Relaxed structures from a DFT study of AlH2(Me-amd) adsorbed on Ir(111)

They can include metastable forms and reference structures, such as a clean host or a free molecule. Learned potentials proposed many of the starting structures, and made any amorphous part.

A slab (AlC4H11Ir96N2), relaxed in rev-vdW-DF2 with the first 64 atoms held:
114
Lattice="10.9144 0 0 -5.4572 9.4522 0 0 0 30" pbc="T T F"
Ir 1.364 0.788 6
Ir 4.093 0.788 6
Ir 6.822 0.788 6
Ir 9.55 0.788 6
Ir 0 3.151 6
Ir 2.729 3.151 6
Ir 5.457 3.151 6
Ir 8.186 3.151 6
Ir -1.364 5.514 6
Ir 1.364 5.514 6
Ir 4.093 5.514 6
Ir 6.822 5.514 6
Ir -2.729 7.877 6
Ir 0 7.877 6
Ir 2.729 7.877 6
Ir 5.457 7.877 6
Ir 0 0 8.228
Ir 2.729 0 8.228
Ir 5.457 0 8.228
Ir 8.186 0 8.228
Ir -1.364 2.363 8.228
Ir 1.364 2.363 8.228
Ir 4.093 2.363 8.228
Ir 6.822 2.363 8.228
Ir -2.729 4.726 8.228
Ir 0 4.726 8.228
Ir 2.729 4.726 8.228
Ir 5.457 4.726 8.228
Ir -4.093 7.089 8.228
Ir -1.364 7.089 8.228
Ir 1.364 7.089 8.228
Ir 4.093 7.089 8.228
Ir 0 1.575 10.456
Ir 2.729 1.575 10.456
Ir 5.457 1.575 10.456
Ir 8.186 1.575 10.456
Ir -1.364 3.938 10.456
Ir 1.364 3.938 10.456
Ir 4.093 3.938 10.456
Ir 6.822 3.938 10.456
Ir -2.729 6.301 10.456
Ir 0 6.301 10.456
Ir 2.729 6.301 10.456
Ir 5.457 6.301 10.456
Ir -4.093 8.665 10.456
Ir -1.364 8.665 10.456
Ir 1.364 8.665 10.456
Ir 4.093 8.665 10.456
Ir 1.364 0.788 12.684
Ir 4.093 0.788 12.684
Ir 6.822 0.788 12.684
Ir 9.55 0.788 12.684
Ir 0 3.151 12.684
Ir 2.729 3.151 12.684
Ir 5.457 3.151 12.684
Ir 8.186 3.151 12.684
Ir -1.364 5.514 12.684
Ir 1.364 5.514 12.684
Ir 4.093 5.514 12.684
Ir 6.822 5.514 12.684
Ir -2.729 7.877 12.684
Ir 0 7.877 12.684
Ir 2.729 7.877 12.684
Ir 5.457 7.877 12.684
Ir -1.354 2.363 14.896
Ir 1.371 2.363 14.899
Ir 4.097 2.357 14.895
Ir 6.823 2.355 14.894
Ir -2.716 4.729 14.897
Ir 0.007 4.727 14.893
Ir 2.725 4.73 14.894
Ir 5.462 4.724 14.894
Ir -4.082 7.087 14.901
Ir -1.343 7.086 14.921
Ir 1.356 7.088 14.949
Ir 4.087 7.086 14.898
Ir -5.453 9.447 14.894
Ir -2.721 9.446 14.892
Ir 0.013 9.431 14.932
Ir 2.718 9.436 14.922
Ir 0.018 1.566 17.078
Ir 2.744 1.563 17.08
Ir 5.453 1.598 17.071
Ir 8.213 1.588 17.063
Ir -1.366 3.906 17.073
Ir 1.397 3.906 17.074
Ir 4.106 3.935 17.08
Ir 6.832 3.933 17.076
Ir -2.751 6.291 17.08
Ir 2.773 6.278 17.075
Ir 5.47 6.291 17.082
Ir -4.078 8.66 17.079
Ir -1.374 8.666 17.123
Ir 4.137 8.655 17.073
Ir -0.013 6.259 17.206
Ir 1.414 8.707 17.214
H -0.132 5.562 18.664
Al -0.114 7.525 19.363
N 1.358 8.845 19.423
H 5.953 1.297 19.608
H 7.731 1.308 19.731
H 4.029 9.015 19.813
C 6.82 0.74 20.001
H 1.857 4.749 20.088
C 2.211 7.921 20.072
N 1.574 6.804 20.249
H -1.218 7.67 20.502
C 3.587 8.286 20.511
H 4.243 7.409 20.562
C 2.133 5.575 20.764
H 3.229 5.602 20.846
H 6.732 0.68 21.1
H 3.547 8.751 21.511
H 1.701 5.363 21.755

A slab (AlC4H11Ir96N2), relaxed in rev-vdW-DF2 with the first 64 atoms held:
114
Lattice="10.9144 0 0 -5.4572 9.4522 0 0 0 30" pbc="T T F"
Ir 1.364 0.788 6
Ir 4.093 0.788 6
Ir 6.822 0.788 6
Ir 9.55 0.788 6
Ir 0 3.151 6
Ir 2.729 3.151 6
Ir 5.457 3.151 6
Ir 8.186 3.151 6
Ir -1.364 5.514 6
Ir 1.364 5.514 6
Ir 4.093 5.514 6
Ir 6.822 5.514 6
Ir -2.729 7.877 6
Ir 0 7.877 6
Ir 2.729 7.877 6
Ir 5.457 7.877 6
Ir 0 0 8.228
Ir 2.729 0 8.228
Ir 5.457 0 8.228
Ir 8.186 0 8.228
Ir -1.364 2.363 8.228
Ir 1.364 2.363 8.228
Ir 4.093 2.363 8.228
Ir 6.822 2.363 8.228
Ir -2.729 4.726 8.228
Ir 0 4.726 8.228
Ir 2.729 4.726 8.228
Ir 5.457 4.726 8.228
Ir -4.093 7.089 8.228
Ir -1.364 7.089 8.228
Ir 1.364 7.089 8.228
Ir 4.093 7.089 8.228
Ir 0 1.575 10.456
Ir 2.729 1.575 10.456
Ir 5.457 1.575 10.456
Ir 8.186 1.575 10.456
Ir -1.364 3.938 10.456
Ir 1.364 3.938 10.456
Ir 4.093 3.938 10.456
Ir 6.822 3.938 10.456
Ir -2.729 6.301 10.456
Ir 0 6.301 10.456
Ir 2.729 6.301 10.456
Ir 5.457 6.301 10.456
Ir -4.093 8.665 10.456
Ir -1.364 8.665 10.456
Ir 1.364 8.665 10.456
Ir 4.093 8.665 10.456
Ir 1.364 0.788 12.684
Ir 4.093 0.788 12.684
Ir 6.822 0.788 12.684
Ir 9.55 0.788 12.684
Ir 0 3.151 12.684
Ir 2.729 3.151 12.684
Ir 5.457 3.151 12.684
Ir 8.186 3.151 12.684
Ir -1.364 5.514 12.684
Ir 1.364 5.514 12.684
Ir 4.093 5.514 12.684
Ir 6.822 5.514 12.684
Ir -2.729 7.877 12.684
Ir 0 7.877 12.684
Ir 2.729 7.877 12.684
Ir 5.457 7.877 12.684
Ir 6.825 2.347 14.893
Ir 9.555 2.344 14.895
Ir 1.362 2.355 14.9
Ir 4.101 2.358 14.903
Ir -2.724 4.72 14.895
Ir 0.006 4.727 14.902
Ir 2.735 4.736 14.904
Ir 5.461 4.729 14.903
Ir -1.353 7.086 14.894
Ir 1.381 7.106 14.922
Ir 4.09 7.107 14.918
Ir 6.821 7.087 14.895
Ir -2.725 9.447 14.907
Ir 0.016 9.448 14.909
Ir 2.732 9.447 14.931
Ir 5.449 9.445 14.908
Ir 0.026 1.587 17.078
Ir 2.738 1.571 17.082
Ir 5.45 1.591 17.081
Ir 8.194 1.618 17.103
Ir -1.355 3.927 17.082
Ir 1.378 3.927 17.084
Ir 4.103 3.928 17.083
Ir 6.84 3.927 17.078
Ir -2.716 6.286 17.078
Ir -0.002 6.266 17.077
Ir 2.742 6.261 17.083
Ir 5.483 6.263 17.08
Ir -4.053 8.656 17.075
Ir -1.379 8.652 17.073
Ir 1.308 8.634 17.218
Ir 4.176 8.628 17.218
H 0.928 8.479 18.785
H 4.564 8.464 18.783
Al 2.748 9.404 19.119
H 8.225 3.131 20.154
H 2.725 6.339 20.445
N 8.21 1.118 20.643
N 2.741 8.384 20.765
C 8.213 2.502 21.055
C 2.732 7.04 21.292
C 8.201 0.064 21.472
H 7.313 2.764 21.639
H 9.105 2.755 21.655
H 1.835 6.835 21.902
H 3.627 6.821 21.898
C 8.196 0.174 22.962
H 7.314 0.743 23.292
H 9.083 0.732 23.299
H 2.73 8.642 23.442

A slab (AlC4H11Ir96N2), relaxed in rev-vdW-DF2 with the first 64 atoms held:
114
Lattice="10.9144 0 0 -5.4572 9.4522 0 0 0 30" pbc="T T F"
Ir 1.364 0.788 6
Ir 4.093 0.788 6
Ir 6.822 0.788 6
Ir 9.55 0.788 6
Ir 0 3.151 6
Ir 2.729 3.151 6
Ir 5.457 3.151 6
Ir 8.186 3.151 6
Ir -1.364 5.514 6
Ir 1.364 5.514 6
Ir 4.093 5.514 6
Ir 6.822 5.514 6
Ir -2.729 7.877 6
Ir 0 7.877 6
Ir 2.729 7.877 6
Ir 5.457 7.877 6
Ir 0 0 8.228
Ir 2.729 0 8.228
Ir 5.457 0 8.228
Ir 8.186 0 8.228
Ir -1.364 2.363 8.228
Ir 1.364 2.363 8.228
Ir 4.093 2.363 8.228
Ir 6.822 2.363 8.228
Ir -2.729 4.726 8.228
Ir 0 4.726 8.228
Ir 2.729 4.726 8.228
Ir 5.457 4.726 8.228
Ir -4.093 7.089 8.228
Ir -1.364 7.089 8.228
Ir 1.364 7.089 8.228
Ir 4.093 7.089 8.228
Ir 0 1.575 10.456
Ir 2.729 1.575 10.456
Ir 5.457 1.575 10.456
Ir 8.186 1.575 10.456
Ir -1.364 3.938 10.456
Ir 1.364 3.938 10.456
Ir 4.093 3.938 10.456
Ir 6.822 3.938 10.456
Ir -2.729 6.301 10.456
Ir 0 6.301 10.456
Ir 2.729 6.301 10.456
Ir 5.457 6.301 10.456
Ir -4.093 8.665 10.456
Ir -1.364 8.665 10.456
Ir 1.364 8.665 10.456
Ir 4.093 8.665 10.456
Ir 1.364 0.788 12.684
Ir 4.093 0.788 12.684
Ir 6.822 0.788 12.684
Ir 9.55 0.788 12.684
Ir 0 3.151 12.684
Ir 2.729 3.151 12.684
Ir 5.457 3.151 12.684
Ir 8.186 3.151 12.684
Ir -1.364 5.514 12.684
Ir 1.364 5.514 12.684
Ir 4.093 5.514 12.684
Ir 6.822 5.514 12.684
Ir -2.729 7.877 12.684
Ir 0 7.877 12.684
Ir 2.729 7.877 12.684
Ir 5.457 7.877 12.684
Ir 8.186 0.009 14.896
Ir 1.359 2.345 14.893
Ir 4.086 2.346 14.875
Ir 6.823 2.337 14.92
Ir 9.533 2.347 14.905
Ir -0.007 4.73 14.9
Ir 2.73 4.723 14.88
Ir 5.464 4.715 14.899
Ir 8.188 4.721 14.897
Ir -4.085 7.089 14.89
Ir -1.349 7.112 14.925
Ir 1.36 7.102 14.901
Ir 4.102 7.097 14.898
Ir -2.706 9.442 14.927
Ir 0.021 9.446 14.949
Ir 5.443 9.437 14.919
Ir 2.735 6.227 17.037
Ir 0.014 1.579 17.067
Ir 2.688 1.595 17.071
Ir 5.421 1.695 17.108
Ir -1.355 3.935 17.081
Ir 1.362 3.926 17.072
Ir 4.068 3.964 17.062
Ir 6.856 3.961 17.083
Ir -2.727 6.287 17.077
Ir 0.011 6.258 17.085
Ir 5.487 6.277 17.074
Ir -4.101 8.647 17.081
Ir 8.197 1.608 17.235
Ir 1.498 8.573 17.191
Ir 4.131 8.663 17.159
Ir -1.399 8.631 17.258
H 5.208 2.124 18.666
N 2.891 8.771 18.823
Al 5.628 0.146 18.937
H -1.527 8.597 18.926
C 8.189 0.701 19.326
H 2.948 6.743 19.446
H 10.325 0.932 19.59
C 3.026 7.75 19.888
N 6.967 0.782 20.057
C 9.395 1.208 20.11
H 9.372 2.301 20.203
H 6.879 2.897 20.328
H 4.016 7.847 20.36
H 2.234 7.887 20.64
C 6.77 1.954 20.902
H 9.404 0.765 21.123
H 5.754 1.935 21.323
H 7.478 1.98 21.745

A slab (AlC4H11Ir96N2), relaxed in rev-vdW-DF2 with the first 64 atoms held:
114
Lattice="10.9144 0 0 -5.4572 9.4522 0 0 0 30" pbc="T T F"
Ir 1.364 0.788 6
Ir 4.093 0.788 6
Ir 6.822 0.788 6
Ir 9.55 0.788 6
Ir 0 3.151 6
Ir 2.729 3.151 6
Ir 5.457 3.151 6
Ir 8.186 3.151 6
Ir -1.364 5.514 6
Ir 1.364 5.514 6
Ir 4.093 5.514 6
Ir 6.822 5.514 6
Ir -2.729 7.877 6
Ir 0 7.877 6
Ir 2.729 7.877 6
Ir 5.457 7.877 6
Ir 0 0 8.228
Ir 2.729 0 8.228
Ir 5.457 0 8.228
Ir 8.186 0 8.228
Ir -1.364 2.363 8.228
Ir 1.364 2.363 8.228
Ir 4.093 2.363 8.228
Ir 6.822 2.363 8.228
Ir -2.729 4.726 8.228
Ir 0 4.726 8.228
Ir 2.729 4.726 8.228
Ir 5.457 4.726 8.228
Ir -4.093 7.089 8.228
Ir -1.364 7.089 8.228
Ir 1.364 7.089 8.228
Ir 4.093 7.089 8.228
Ir 0 1.575 10.456
Ir 2.729 1.575 10.456
Ir 5.457 1.575 10.456
Ir 8.186 1.575 10.456
Ir -1.364 3.938 10.456
Ir 1.364 3.938 10.456
Ir 4.093 3.938 10.456
Ir 6.822 3.938 10.456
Ir -2.729 6.301 10.456
Ir 0 6.301 10.456
Ir 2.729 6.301 10.456
Ir 5.457 6.301 10.456
Ir -4.093 8.665 10.456
Ir -1.364 8.665 10.456
Ir 1.364 8.665 10.456
Ir 4.093 8.665 10.456
Ir 1.364 0.788 12.684
Ir 4.093 0.788 12.684
Ir 6.822 0.788 12.684
Ir 9.55 0.788 12.684
Ir 0 3.151 12.684
Ir 2.729 3.151 12.684
Ir 5.457 3.151 12.684
Ir 8.186 3.151 12.684
Ir -1.364 5.514 12.684
Ir 1.364 5.514 12.684
Ir 4.093 5.514 12.684
Ir 6.822 5.514 12.684
Ir -2.729 7.877 12.684
Ir 0 7.877 12.684
Ir 2.729 7.877 12.684
Ir 5.457 7.877 12.684
Ir -1.362 2.365 14.902
Ir 1.368 2.361 14.909
Ir 4.1 2.351 14.899
Ir 6.821 2.351 14.9
Ir -2.716 4.733 14.9
Ir 0.003 4.731 14.899
Ir 2.726 4.729 14.899
Ir 5.461 4.723 14.896
Ir -4.076 7.089 14.902
Ir -1.348 7.093 14.937
Ir 1.352 7.084 14.92
Ir 4.089 7.085 14.9
Ir -5.452 9.446 14.903
Ir -2.721 9.445 14.9
Ir -0.005 9.431 14.922
Ir 2.728 9.444 14.884
Ir 0.001 1.565 17.082
Ir 2.727 1.59 17.073
Ir 5.476 1.595 17.081
Ir 8.195 1.561 17.081
Ir -1.368 3.912 17.075
Ir 1.387 3.908 17.075
Ir 4.108 3.933 17.08
Ir 6.832 3.93 17.082
Ir -2.752 6.276 17.083
Ir 2.771 6.289 17.085
Ir 5.47 6.29 17.079
Ir -4.112 8.656 17.078
Ir 1.402 8.67 17.104
Ir 4.098 8.658 17.078
Ir 0.036 6.239 17.222
Ir -1.393 8.703 17.23
H 0.086 5.787 18.778
H -1.774 8.95 18.787
Al -0.068 7.827 19.149
H 8.118 0.004 20.185
H -2.658 6.182 20.463
N 0.945 8.402 20.67
N -0.926 7.268 20.788
C 2.141 9.095 21.084
C -2.05 6.528 21.311
C 0.06 7.824 21.496
H 2.836 8.436 21.633
H 7.373 0.518 21.719
H -1.737 5.637 21.883
H -2.697 7.149 21.954
C 0.191 7.813 22.984
H 1.129 7.315 23.273
H 0.245 8.845 23.363
H -0.65 7.299 23.462

A slab (AlC4H11Ir96N2), relaxed in rev-vdW-DF2 with the first 64 atoms held:
114
Lattice="10.9144 0 0 -5.4572 9.4522 0 0 0 30" pbc="T T F"
Ir 1.364 0.788 6
Ir 4.093 0.788 6
Ir 6.822 0.788 6
Ir 9.55 0.788 6
Ir 0 3.151 6
Ir 2.729 3.151 6
Ir 5.457 3.151 6
Ir 8.186 3.151 6
Ir -1.364 5.514 6
Ir 1.364 5.514 6
Ir 4.093 5.514 6
Ir 6.822 5.514 6
Ir -2.729 7.877 6
Ir 0 7.877 6
Ir 2.729 7.877 6
Ir 5.457 7.877 6
Ir 0 0 8.228
Ir 2.729 0 8.228
Ir 5.457 0 8.228
Ir 8.186 0 8.228
Ir -1.364 2.363 8.228
Ir 1.364 2.363 8.228
Ir 4.093 2.363 8.228
Ir 6.822 2.363 8.228
Ir -2.729 4.726 8.228
Ir 0 4.726 8.228
Ir 2.729 4.726 8.228
Ir 5.457 4.726 8.228
Ir -4.093 7.089 8.228
Ir -1.364 7.089 8.228
Ir 1.364 7.089 8.228
Ir 4.093 7.089 8.228
Ir 0 1.575 10.456
Ir 2.729 1.575 10.456
Ir 5.457 1.575 10.456
Ir 8.186 1.575 10.456
Ir -1.364 3.938 10.456
Ir 1.364 3.938 10.456
Ir 4.093 3.938 10.456
Ir 6.822 3.938 10.456
Ir -2.729 6.301 10.456
Ir 0 6.301 10.456
Ir 2.729 6.301 10.456
Ir 5.457 6.301 10.456
Ir -4.093 8.665 10.456
Ir -1.364 8.665 10.456
Ir 1.364 8.665 10.456
Ir 4.093 8.665 10.456
Ir 1.364 0.788 12.684
Ir 4.093 0.788 12.684
Ir 6.822 0.788 12.684
Ir 9.55 0.788 12.684
Ir 0 3.151 12.684
Ir 2.729 3.151 12.684
Ir 5.457 3.151 12.684
Ir 8.186 3.151 12.684
Ir -1.364 5.514 12.684
Ir 1.364 5.514 12.684
Ir 4.093 5.514 12.684
Ir 6.822 5.514 12.684
Ir -2.729 7.877 12.684
Ir 0 7.877 12.684
Ir 2.729 7.877 12.684
Ir 5.457 7.877 12.684
Ir 8.192 0.002 14.888
Ir -1.366 2.373 14.897
Ir 1.375 2.368 14.892
Ir 4.104 2.375 14.895
Ir 6.831 2.373 14.88
Ir -0.008 4.724 14.908
Ir 5.469 4.726 14.902
Ir -1.369 7.072 14.883
Ir 1.37 7.071 14.888
Ir 4.114 7.077 14.911
Ir 6.829 7.073 14.936
Ir -5.448 9.45 14.896
Ir -2.724 9.449 14.886
Ir -0.001 9.445 14.883
Ir 2.775 4.7 14.955
Ir 8.159 4.719 14.978
Ir 5.485 1.506 17.013
Ir 0.015 1.58 17.082
Ir 2.73 1.575 17.071
Ir 8.21 1.555 17.075
Ir -1.333 3.912 17.103
Ir 1.355 3.926 17.089
Ir 0.031 6.308 17.071
Ir 2.696 6.335 17.066
Ir 5.443 6.356 17.125
Ir -4.083 8.716 17.075
Ir -1.343 8.684 17.059
Ir 1.378 8.659 17.066
Ir 4.091 8.692 17.067
Ir -2.677 6.357 17.219
Ir 6.833 3.89 17.255
Ir 4.06 3.978 17.308
H -2.326 6.778 18.758
N 5.412 3.623 18.914
Al 7.264 5.365 19.234
N 5.38 5.965 19.223
C 4.605 4.745 19.258
H 6.08 1.693 19.441
H 3.935 7.432 19.806
C 5.432 2.482 19.852
H 5.64 7.914 19.927
H 4.427 2.07 20.01
C 4.943 7.077 20.08
H 2.991 3.681 20.209
C 3.565 4.605 20.338
H 2.856 5.441 20.271
H 7.715 5.053 20.727
H 5.858 2.825 20.811
H 4.962 6.781 21.142
H 4.027 4.614 21.342

A slab (AlC4H11Ir96N2), relaxed in rev-vdW-DF2 with the first 64 atoms held:
114
Lattice="10.9144 0 0 -5.4572 9.4522 0 0 0 30" pbc="T T F"
Ir 1.364 0.788 6
Ir 4.093 0.788 6
Ir 6.822 0.788 6
Ir 9.55 0.788 6
Ir 0 3.151 6
Ir 2.729 3.151 6
Ir 5.457 3.151 6
Ir 8.186 3.151 6
Ir -1.364 5.514 6
Ir 1.364 5.514 6
Ir 4.093 5.514 6
Ir 6.822 5.514 6
Ir -2.729 7.877 6
Ir 0 7.877 6
Ir 2.729 7.877 6
Ir 5.457 7.877 6
Ir 0 0 8.228
Ir 2.729 0 8.228
Ir 5.457 0 8.228
Ir 8.186 0 8.228
Ir -1.364 2.363 8.228
Ir 1.364 2.363 8.228
Ir 4.093 2.363 8.228
Ir 6.822 2.363 8.228
Ir -2.729 4.726 8.228
Ir 0 4.726 8.228
Ir 2.729 4.726 8.228
Ir 5.457 4.726 8.228
Ir -4.093 7.089 8.228
Ir -1.364 7.089 8.228
Ir 1.364 7.089 8.228
Ir 4.093 7.089 8.228
Ir 0 1.575 10.456
Ir 2.729 1.575 10.456
Ir 5.457 1.575 10.456
Ir 8.186 1.575 10.456
Ir -1.364 3.938 10.456
Ir 1.364 3.938 10.456
Ir 4.093 3.938 10.456
Ir 6.822 3.938 10.456
Ir -2.729 6.301 10.456
Ir 0 6.301 10.456
Ir 2.729 6.301 10.456
Ir 5.457 6.301 10.456
Ir -4.093 8.665 10.456
Ir -1.364 8.665 10.456
Ir 1.364 8.665 10.456
Ir 4.093 8.665 10.456
Ir 1.364 0.788 12.684
Ir 4.093 0.788 12.684
Ir 6.822 0.788 12.684
Ir 9.55 0.788 12.684
Ir 0 3.151 12.684
Ir 2.729 3.151 12.684
Ir 5.457 3.151 12.684
Ir 8.186 3.151 12.684
Ir -1.364 5.514 12.684
Ir 1.364 5.514 12.684
Ir 4.093 5.514 12.684
Ir 6.822 5.514 12.684
Ir -2.729 7.877 12.684
Ir 0 7.877 12.684
Ir 2.729 7.877 12.684
Ir 5.457 7.877 12.684
Ir 0.016 0.017 14.922
Ir 2.726 0.017 14.917
Ir -1.348 2.359 14.909
Ir 1.368 2.357 14.931
Ir 4.085 2.356 14.908
Ir 6.826 2.357 14.907
Ir -2.72 4.721 14.903
Ir 0.003 4.71 14.894
Ir 2.733 4.706 14.896
Ir 5.455 4.718 14.9
Ir -4.087 7.099 14.904
Ir -1.36 7.091 14.903
Ir 1.369 7.083 14.895
Ir 4.099 7.09 14.902
Ir 0 9.45 14.895
Ir 2.74 9.449 14.894
Ir 5.498 1.566 17.075
Ir 8.172 1.563 17.073
Ir 4.119 3.95 17.078
Ir 6.831 3.934 17.082
Ir -1.371 3.954 17.081
Ir 1.372 3.98 17.104
Ir -2.718 6.291 17.082
Ir 0.019 6.289 17.078
Ir 2.738 6.29 17.082
Ir 5.471 6.29 17.084
Ir -4.079 8.623 17.083
Ir -1.338 8.626 17.079
Ir 1.378 8.649 17.078
Ir 4.091 8.629 17.077
Ir -0.055 1.545 17.218
Ir 2.812 1.538 17.217
H -0.439 1.39 18.784
H 3.202 1.374 18.781
Al 1.389 2.311 19.119
H 1.491 5.478 20.139
H -4.158 8.69 20.463
N 1.423 3.473 20.652
N 1.366 1.288 20.759
C 1.458 4.862 21.049
C -4.124 9.403 21.299
C 1.395 2.416 21.473
H 2.353 5.102 21.649
H 0.56 5.156 21.62
H -5.016 9.227 21.927
H -3.227 9.173 21.901
C 1.394 2.466 22.966
H 1.465 3.493 23.34
H 2.237 1.879 23.361
H 0.472 2.006 23.354
